Relaxed structures from a DFT study of Sn on Ge's site at the perfect screw dislocation in Ge (Fd-3m)

They can include metastable forms and reference structures, such as a clean host or a free molecule. Learned potentials proposed many of the starting structures, and made any amorphous part.

The defect in the dipole's cell (Ge575Sn, charge +2), relaxed in r2SCAN:
576
Lattice="21.2816 -19.7002 2.0054 20.7081 19.7002 -2.014 0 0 16.0607" pbc="T T T"
Ge 30.173 10.255 -1.007
Ge 27.837 9.485 -0.782
Ge 13.864 6.902 -0.66
Ge 13.871 9.361 -0.726
Ge 25.516 6.214 -0.578
Ge 16.186 10.205 -0.588
Ge 23.173 10.288 -0.575
Ge 16.187 12.667 -0.553
Ge 25.487 13.592 -0.614
Ge 18.55 6.141 -0.494
Ge 20.864 6.983 -0.485
Ge 20.855 9.446 -0.531
Ge 23.166 12.752 -0.521
Ge 18.5 13.508 -0.479
Ge 18.581 3.68 -0.344
Ge 18.479 15.968 -0.338
Ge 20.783 16.825 -0.318
Ge 20.721 19.281 -0.055
Ge 14.184 -0.472 0.05
Ge 16.441 0.379 -0.031
Ge 40.816 0.405 -0.001
Ge 5.837 0.474 0.083
Ge 30.08 0.565 0.229
Ge 25.757 -3.658 0.418
Ge 14.111 -2.937 0.378
Ge 5.714 2.923 0.375
Ge 36.076 3.625 0.398
Ge 33.761 2.763 0.519
Ge 28.074 -2.812 0.576
Ge 8.045 3.673 0.631
Ge 11.825 -6.294 0.749
Ge 11.832 -3.874 0.669
Ge 8.045 6.152 0.735
Ge 30.47 -6.982 0.87
Ge 31.355 6.974 0.874
Ge 31.359 9.435 0.948
Ge 10.361 9.417 1.012
Ge 9.47 -6.984 1.081
Ge 10.359 6.95 1.093
Ge 32.781 -6.173 1.227
Ge 29 6.281 1.204
Ge 12.696 10.191 1.236
Ge 32.78 -3.693 1.329
Ge 28.994 3.861 1.276
Ge 26.676 10.291 1.278
Ge 26.673 12.76 1.342
Ge 7.064 -2.773 1.435
Ge 12.748 2.799 1.403
Ge 15.047 6.106 1.395
Ge 17.36 9.403 1.436
Ge 24.348 9.476 1.415
Ge 15.013 13.482 1.443
Ge 15.066 3.643 1.549
Ge 22.039 6.172 1.529
Ge 17.366 6.941 1.488
Ge 24.355 7.014 1.45
Ge 19.676 10.243 1.476
Ge 19.668 12.704 1.524
Ge 21.981 13.548 1.509
Ge 4.75 -3.638 1.558
Ge 35.111 -2.94 1.584
Ge 26.698 2.954 1.559
Ge 10.75 -0.567 1.677
Ge 19.757 2.86 1.698
Ge 22.063 3.709 1.672
Ge 21.952 16.007 1.66
Ge 26.589 0.504 1.83
Ge 34.998 -0.49 1.869
Ge 17.536 -0.45 2.037
Ge 24.359 -0.394 1.977
Ge 2.293 0.441 1.984
Ge 12.966 0.371 1.965
Ge 19.837 0.403 1.984
Ge 37.312 0.375 1.98
Ge 6.973 -0.338 2.113
Ge 20.042 -16.838 2.277
Ge 22.346 -15.984 2.297
Ge 22.243 -3.692 2.311
Ge 17.593 -2.91 2.284
Ge 22.323 -13.524 2.44
Ge 19.957 -6.996 2.447
Ge 15.285 -3.752 2.387
Ge 24.553 -2.842 2.36
Ge 37.259 2.824 2.356
Ge 4.543 3.742 2.388
Ge 17.658 -12.764 2.481
Ge 24.636 -12.685 2.514
Ge 17.65 -10.299 2.535
Ge 19.967 -9.46 2.492
Ge 15.3 -6.211 2.53
Ge 22.271 -6.155 2.458
Ge 15.339 -13.604 2.571
Ge 24.635 -10.223 2.551
Ge 26.959 -6.924 2.628
Ge 10.622 -2.892 2.616
Ge 12.987 -9.495 2.738
Ge 26.952 -9.383 2.691
Ge 12.987 -7.044 2.743
Ge 29.318 -3.678 2.711
Ge 32.565 3.665 2.653
Ge 29.304 -6.147 2.816
Ge 30.236 0.628 2.829
Ge 9.198 3.01 2.764
Ge 32.558 6.128 2.802
Ge 9.1 0.601 3.049
Ge 30.175 10.266 3.014
Ge 33.983 -7.055 3.234
Ge 8.298 -6.129 3.16
Ge 30.221 3.021 3.192
Ge 11.547 6.114 3.17
Ge 8.312 -3.654 3.282
Ge 11.549 3.643 3.316
Ge 27.846 7.017 3.277
Ge 13.863 9.397 3.296
Ge 27.844 9.48 3.265
Ge 31.629 -2.904 3.361
Ge 13.87 6.931 3.362
Ge 16.188 10.213 3.428
Ge 23.169 10.28 3.437
Ge 25.482 13.579 3.388
Ge 18.542 6.132 3.518
Ge 25.523 6.203 3.455
Ge 20.858 6.975 3.526
Ge 20.852 9.438 3.481
Ge 16.181 12.673 3.463
Ge 23.164 12.743 3.49
Ge 18.495 13.516 3.538
Ge 36.285 -3.758 3.589
Ge 3.545 -2.835 3.625
Ge 16.258 2.819 3.615
Ge 25.541 3.742 3.587
Ge 38.59 -2.912 3.69
Ge 23.234 2.898 3.702
Ge 18.57 3.669 3.666
Ge 18.473 15.977 3.682
Ge 20.777 16.828 3.701
Ge 38.54 -0.453 3.936
Sn 28.013 -0.345 3.88
Ge 3.381 -0.39 3.984
Ge 21.007 -0.417 4.022
Ge 16.302 0.371 3.991
Ge 23.29 0.441 3.989
Ge 34.008 0.369 4.012
Ge 40.838 0.403 3.988
Ge 20.698 19.283 3.988
Ge 13.983 -0.488 4.099
Ge 5.637 0.461 4.063
Ge 23.522 -16.805 4.279
Ge 18.863 -16.029 4.318
Ge 18.766 -3.726 4.308
Ge 21.072 -2.875 4.287
Ge 31.799 -0.572 4.272
Ge 18.792 -6.187 4.449
Ge 25.741 -3.67 4.44
Ge 14.109 -2.938 4.392
Ge 5.712 2.925 4.392
Ge 36.071 3.645 4.428
Ge 18.834 -13.567 4.468
Ge 25.809 -13.5 4.525
Ge 21.149 -12.723 4.457
Ge 21.14 -10.261 4.502
Ge 23.457 -9.425 4.544
Ge 16.478 -7.023 4.524
Ge 23.447 -6.964 4.492
Ge 14.176 -12.776 4.627
Ge 16.484 -9.484 4.559
Ge 25.764 -6.132 4.592
Ge 11.775 -3.687 4.646
Ge 28.077 -2.904 4.611
Ge 33.753 2.798 4.564
Ge 28.129 -12.685 4.699
Ge 14.17 -10.322 4.696
Ge 28.13 -10.228 4.715
Ge 7.989 3.862 4.686
Ge 11.78 -6.167 4.751
Ge 8.001 6.281 4.766
Ge 30.471 -6.992 4.9
Ge 31.358 6.951 4.879
Ge 30.461 -9.452 4.97
Ge 10.366 9.426 5.03
Ge 31.355 9.419 4.959
Ge 9.464 -6.967 5.108
Ge 10.355 6.966 5.102
Ge 32.824 -6.301 5.229
Ge 29.042 6.142 5.233
Ge 32.839 -3.88 5.307
Ge 29.048 3.657 5.334
Ge 12.694 10.208 5.281
Ge 26.658 10.314 5.291
Ge 7.073 -2.814 5.416
Ge 15.046 6.091 5.407
Ge 17.361 9.4 5.449
Ge 24.341 9.477 5.43
Ge 26.656 12.772 5.36
Ge 12.759 2.76 5.45
Ge 22.031 6.174 5.544
Ge 17.365 6.935 5.503
Ge 24.344 7.015 5.465
Ge 19.679 10.241 5.489
Ge 19.673 12.705 5.534
Ge 15.016 13.483 5.467
Ge 21.988 13.551 5.522
Ge 4.756 -3.659 5.56
Ge 35.117 -2.94 5.6
Ge 26.701 2.94 5.619
Ge 15.074 3.622 5.569
Ge 9.067 0.553 5.69
Ge 19.749 2.861 5.709
Ge 22.055 3.713 5.685
Ge 21.962 16.014 5.67
Ge 35.203 -0.478 5.934
Ge 17.532 -0.455 6.001
Ge 6.853 -0.387 5.978
Ge 24.486 -0.389 6.021
Ge 19.814 0.403 5.972
Ge 37.456 0.376 6.01
Ge 26.778 0.504 6.01
Ge 12.846 0.325 6.129
Ge 2.288 0.438 6.053
Ge 20.048 -16.842 6.288
Ge 22.352 -15.994 6.309
Ge 22.248 -3.686 6.331
Ge 17.584 -2.911 6.29
Ge 15.279 -3.758 6.405
Ge 24.561 -2.84 6.386
Ge 37.281 2.82 6.363
Ge 4.541 3.742 6.401
Ge 22.328 -13.532 6.453
Ge 17.66 -12.755 6.5
Ge 24.642 -12.693 6.53
Ge 19.97 -9.454 6.511
Ge 19.961 -6.991 6.468
Ge 15.299 -6.218 6.536
Ge 22.276 -6.15 6.477
Ge 15.343 -13.594 6.6
Ge 17.652 -10.293 6.553
Ge 24.633 -10.233 6.567
Ge 26.951 -6.959 6.64
Ge 9.198 2.876 6.631
Ge 12.979 -9.497 6.723
Ge 26.958 -9.423 6.702
Ge 12.976 -7.035 6.708
Ge 29.284 -3.708 6.722
Ge 32.512 3.635 6.701
Ge 29.281 -6.167 6.848
Ge 10.624 -3.021 6.778
Ge 32.525 6.111 6.826
Ge 31.717 -0.615 6.928
Ge 30.172 10.253 7.024
Ge 10.718 -0.611 7.063
Ge 8.277 -6.126 7.185
Ge 31.63 -3.027 7.227
Ge 11.527 6.107 7.178
Ge 27.836 7.027 7.242
Ge 27.838 9.48 7.248
Ge 33.978 -7.035 7.301
Ge 8.273 -3.656 7.33
Ge 11.508 3.635 7.298
Ge 13.871 9.361 7.304
Ge 30.2 2.873 7.368
Ge 13.864 6.902 7.37
Ge 16.187 10.205 7.442
Ge 25.486 13.592 7.415
Ge 18.55 6.14 7.536
Ge 25.515 6.215 7.468
Ge 20.864 6.983 7.545
Ge 20.855 9.446 7.499
Ge 23.172 10.288 7.454
Ge 16.188 12.667 7.478
Ge 23.166 12.752 7.508
Ge 36.283 -3.759 7.604
Ge 3.566 -2.838 7.631
Ge 16.276 2.827 7.641
Ge 25.526 3.76 7.615
Ge 18.501 13.508 7.552
Ge 38.586 -2.91 7.717
Ge 23.224 2.896 7.711
Ge 18.581 3.68 7.686
Ge 18.48 15.968 7.693
Ge 20.783 16.825 7.712
Ge 33.847 0.32 7.873
Ge 38.542 -0.456 8.008
Ge 3.521 -0.389 8.005
Ge 20.965 -0.418 8.018
Ge 16.442 0.379 7.998
Ge 23.261 0.434 7.97
Ge 40.819 0.406 8.032
Ge 20.723 19.281 7.976
Ge 14.184 -0.473 8.079
Ge 27.851 -0.39 8.074
Ge 5.837 0.473 8.113
Ge 23.517 -16.803 8.305
Ge 18.874 -16.02 8.33
Ge 18.754 -3.724 8.32
Ge 21.059 -2.875 8.299
Ge 30.072 0.549 8.313
Ge 14.111 -2.938 8.408
Ge 5.714 2.922 8.405
Ge 36.074 3.622 8.429
Ge 18.843 -13.561 8.481
Ge 21.156 -12.719 8.468
Ge 21.146 -10.258 8.516
Ge 16.464 -7.028 8.542
Ge 23.454 -6.958 8.508
Ge 18.78 -6.187 8.464
Ge 25.752 -3.664 8.453
Ge 33.76 2.756 8.549
Ge 25.81 -13.5 8.55
Ge 14.15 -12.776 8.646
Ge 16.473 -9.49 8.576
Ge 23.462 -9.42 8.558
Ge 25.774 -6.127 8.604
Ge 28.072 -2.826 8.608
Ge 14.146 -10.307 8.71
Ge 11.832 -3.874 8.7
Ge 8.046 3.672 8.661
Ge 28.123 -12.666 8.767
Ge 28.127 -10.214 8.762
Ge 11.825 -6.295 8.78
Ge 8.045 6.151 8.766
Ge 30.47 -6.987 8.919
Ge 31.351 6.969 8.904
Ge 30.466 -9.45 8.992
Ge 10.362 9.414 9.047
Ge 31.357 9.432 8.979
Ge 9.47 -6.986 9.112
Ge 10.36 6.948 9.125
Ge 28.996 6.277 9.237
Ge 32.781 -6.173 9.26
Ge 28.988 3.856 9.314
Ge 12.697 10.191 9.267
Ge 26.675 10.292 9.307
Ge 32.781 -3.692 9.36
Ge 12.747 2.799 9.433
Ge 15.047 6.106 9.425
Ge 24.346 9.484 9.448
Ge 26.673 12.761 9.371
Ge 7.064 -2.773 9.465
Ge 17.366 6.941 9.517
Ge 24.35 7.024 9.485
Ge 17.36 9.403 9.466
Ge 19.676 10.243 9.506
Ge 15.014 13.482 9.474
Ge 21.98 13.549 9.539
Ge 4.75 -3.638 9.588
Ge 35.112 -2.939 9.616
Ge 26.706 2.924 9.613
Ge 15.065 3.643 9.579
Ge 22.037 6.173 9.56
Ge 19.669 12.704 9.554
Ge 10.75 -0.567 9.706
Ge 19.755 2.861 9.729
Ge 22.061 3.71 9.705
Ge 21.952 16.008 9.69
Ge 34.99 -0.489 9.902
Ge 24.373 -0.396 10.03
Ge 2.294 0.441 10.015
Ge 12.965 0.371 9.994
Ge 19.828 0.404 10.021
Ge 37.307 0.374 10.012
Ge 26.631 0.459 9.973
Ge 17.53 -0.451 10.07
Ge 6.973 -0.338 10.143
Ge 20.043 -16.838 10.308
Ge 22.347 -15.983 10.328
Ge 22.236 -3.695 10.341
Ge 17.591 -2.911 10.315
Ge 15.283 -3.753 10.418
Ge 24.542 -2.843 10.39
Ge 37.26 2.823 10.387
Ge 4.544 3.743 10.418
Ge 22.324 -13.522 10.471
Ge 17.657 -12.766 10.512
Ge 24.637 -12.683 10.546
Ge 19.966 -9.461 10.523
Ge 19.956 -6.998 10.478
Ge 22.27 -6.156 10.489
Ge 15.336 -13.608 10.602
Ge 17.649 -10.301 10.566
Ge 24.636 -10.221 10.582
Ge 15.299 -6.213 10.561
Ge 10.622 -2.892 10.646
Ge 26.953 -9.379 10.723
Ge 26.959 -6.921 10.659
Ge 29.315 -3.655 10.739
Ge 32.551 3.64 10.684
Ge 12.985 -9.498 10.768
Ge 12.985 -7.046 10.774
Ge 9.198 3.009 10.795
Ge 32.546 6.11 10.831
Ge 29.297 -6.129 10.856
Ge 30.107 0.593 10.959
Ge 30.175 10.267 11.044
Ge 9.101 0.6 11.079
Ge 8.298 -6.128 11.19
Ge 30.199 3.004 11.234
Ge 11.548 6.111 11.201
Ge 33.984 -7.055 11.265
Ge 8.312 -3.654 11.312
Ge 11.55 3.641 11.347
Ge 27.843 7.023 11.307
Ge 13.864 9.396 11.326
Ge 27.843 9.484 11.294
Ge 31.629 -2.898 11.389
Ge 13.87 6.93 11.392
Ge 25.482 13.581 11.418
Ge 18.54 6.134 11.548
Ge 25.52 6.208 11.484
Ge 20.851 9.44 11.512
Ge 16.188 10.213 11.458
Ge 23.166 10.287 11.468
Ge 16.182 12.673 11.493
Ge 23.162 12.747 11.521
Ge 36.284 -3.759 11.621
Ge 16.255 2.819 11.645
Ge 25.539 3.747 11.615
Ge 20.856 6.977 11.556
Ge 18.495 13.516 11.568
Ge 38.59 -2.912 11.721
Ge 3.545 -2.835 11.655
Ge 23.234 2.897 11.733
Ge 18.566 3.671 11.697
Ge 18.473 15.977 11.712
Ge 20.777 16.828 11.731
Ge 27.979 -0.339 11.904
Ge 38.539 -0.453 11.966
Ge 3.382 -0.39 12.014
Ge 16.295 0.371 12.022
Ge 23.283 0.44 12.025
Ge 33.977 0.371 12.037
Ge 40.838 0.403 12.017
Ge 20.698 19.283 12.017
Ge 13.978 -0.488 12.129
Ge 21 -0.417 12.054
Ge 5.638 0.461 12.093
Ge 23.523 -16.805 12.31
Ge 18.863 -16.027 12.349
Ge 18.763 -3.728 12.339
Ge 21.069 -2.875 12.318
Ge 31.765 -0.573 12.322
Ge 14.108 -2.938 12.423
Ge 5.712 2.925 12.422
Ge 18.836 -13.565 12.498
Ge 21.151 -12.719 12.487
Ge 21.144 -10.256 12.533
Ge 23.457 -6.949 12.522
Ge 18.79 -6.189 12.479
Ge 25.748 -3.638 12.461
Ge 36.071 3.645 12.457
Ge 25.809 -13.499 12.556
Ge 16.48 -9.489 12.589
Ge 23.462 -9.415 12.575
Ge 16.475 -7.027 12.555
Ge 25.777 -6.108 12.621
Ge 28.064 -2.776 12.586
Ge 33.754 2.8 12.596
Ge 14.167 -12.788 12.657
Ge 28.129 -12.684 12.73
Ge 14.164 -10.331 12.726
Ge 28.131 -10.227 12.746
Ge 11.775 -3.687 12.676
Ge 7.99 3.861 12.716
Ge 11.78 -6.167 12.781
Ge 8.001 6.281 12.796
Ge 30.47 -6.986 12.93
Ge 31.359 6.953 12.908
Ge 30.46 -9.448 13.001
Ge 31.355 9.42 12.988
Ge 9.464 -6.966 13.138
Ge 10.356 6.965 13.131
Ge 10.367 9.424 13.057
Ge 32.824 -6.3 13.259
Ge 32.835 -3.88 13.338
Ge 29.04 6.159 13.263
Ge 12.694 10.207 13.311
Ge 26.657 10.317 13.321
Ge 7.074 -2.814 13.447
Ge 29.043 3.681 13.36
Ge 15.046 6.091 13.438
Ge 26.656 12.774 13.39
Ge 12.758 2.759 13.481
Ge 17.365 6.935 13.535
Ge 24.341 7.023 13.491
Ge 17.36 9.4 13.48
Ge 24.34 9.482 13.458
Ge 19.678 10.242 13.52
Ge 15.016 13.483 13.497
Ge 4.756 -3.658 13.59
Ge 35.113 -2.94 13.629
Ge 26.711 2.928 13.627
Ge 15.073 3.622 13.6
Ge 22.029 6.176 13.573
Ge 19.673 12.706 13.565
Ge 21.988 13.553 13.553
Ge 9.068 0.553 13.721
Ge 19.746 2.862 13.737
Ge 22.052 3.715 13.714
Ge 21.962 16.015 13.701
Ge 26.84 0.477 13.919
Ge 17.524 -0.455 14.03
Ge 35.191 -0.475 13.955
Ge 6.854 -0.386 14.008
Ge 24.516 -0.383 14.034
Ge 19.803 0.404 13.998
Ge 37.448 0.376 14.035
Ge 2.288 0.438 14.083
Ge 12.845 0.325 14.161
Ge 20.049 -16.842 14.318
Ge 22.353 -15.992 14.339
Ge 17.584 -2.911 14.321
Ge 15.278 -3.758 14.436
Ge 22.251 -3.683 14.36
Ge 24.563 -2.832 14.413
Ge 37.281 2.821 14.393
Ge 4.541 3.742 14.431
Ge 22.329 -13.53 14.483
Ge 17.66 -12.755 14.53
Ge 19.971 -9.452 14.541
Ge 19.963 -6.989 14.497
Ge 22.28 -6.146 14.507
Ge 15.342 -13.594 14.63
Ge 24.643 -12.689 14.56
Ge 17.653 -10.292 14.583
Ge 24.636 -10.228 14.596
Ge 15.298 -6.218 14.566
Ge 26.961 -9.415 14.73
Ge 12.976 -7.035 14.738
Ge 26.954 -6.949 14.667
Ge 29.272 -3.66 14.723
Ge 9.198 2.877 14.662
Ge 32.518 3.644 14.729
Ge 12.979 -9.496 14.752
Ge 10.624 -3.02 14.809
Ge 29.277 -6.133 14.861
Ge 32.528 6.118 14.856
Ge 31.733 -0.619 14.951
Ge 10.718 -0.611 15.095
Ge 8.277 -6.124 15.215
Ge 11.527 6.107 15.207
Ge 33.978 -7.035 15.33
Ge 31.626 -3.026 15.258
Ge 11.508 3.635 15.329
Ge 27.836 7.034 15.272
Ge 8.273 -3.655 15.36
Ge 30.205 2.893 15.381
Ge 36.282 -3.759 15.633
Ge 25.526 3.761 15.62
Ge 38.585 -2.911 15.746
Ge 3.566 -2.838 15.661
Ge 16.276 2.827 15.671
Ge 23.224 2.897 15.736
Ge 33.853 0.325 15.904
Ge 38.538 -0.456 16.033
Ge 3.52 -0.389 16.036
Ge 20.965 -0.418 16.033
Ge 27.858 -0.382 16.041
Ge 23.262 0.435 15.977
Ge 23.517 -16.803 16.335
Ge 21.063 -2.874 16.328
Ge 18.874 -16.02 16.359
Ge 18.756 -3.722 16.35
Ge 18.844 -13.561 16.51
Ge 21.156 -12.718 16.498
Ge 21.147 -10.257 16.546
Ge 23.457 -6.955 16.538
Ge 18.781 -6.186 16.493
Ge 25.811 -13.499 16.579
Ge 16.474 -9.488 16.606
Ge 23.463 -9.417 16.588
Ge 16.466 -7.026 16.571
Ge 25.777 -6.123 16.634
Ge 14.152 -12.773 16.676
Ge 14.147 -10.304 16.74
Ge 28.123 -12.665 16.795
Ge 28.128 -10.212 16.79
Ge 30.466 -9.447 17.014
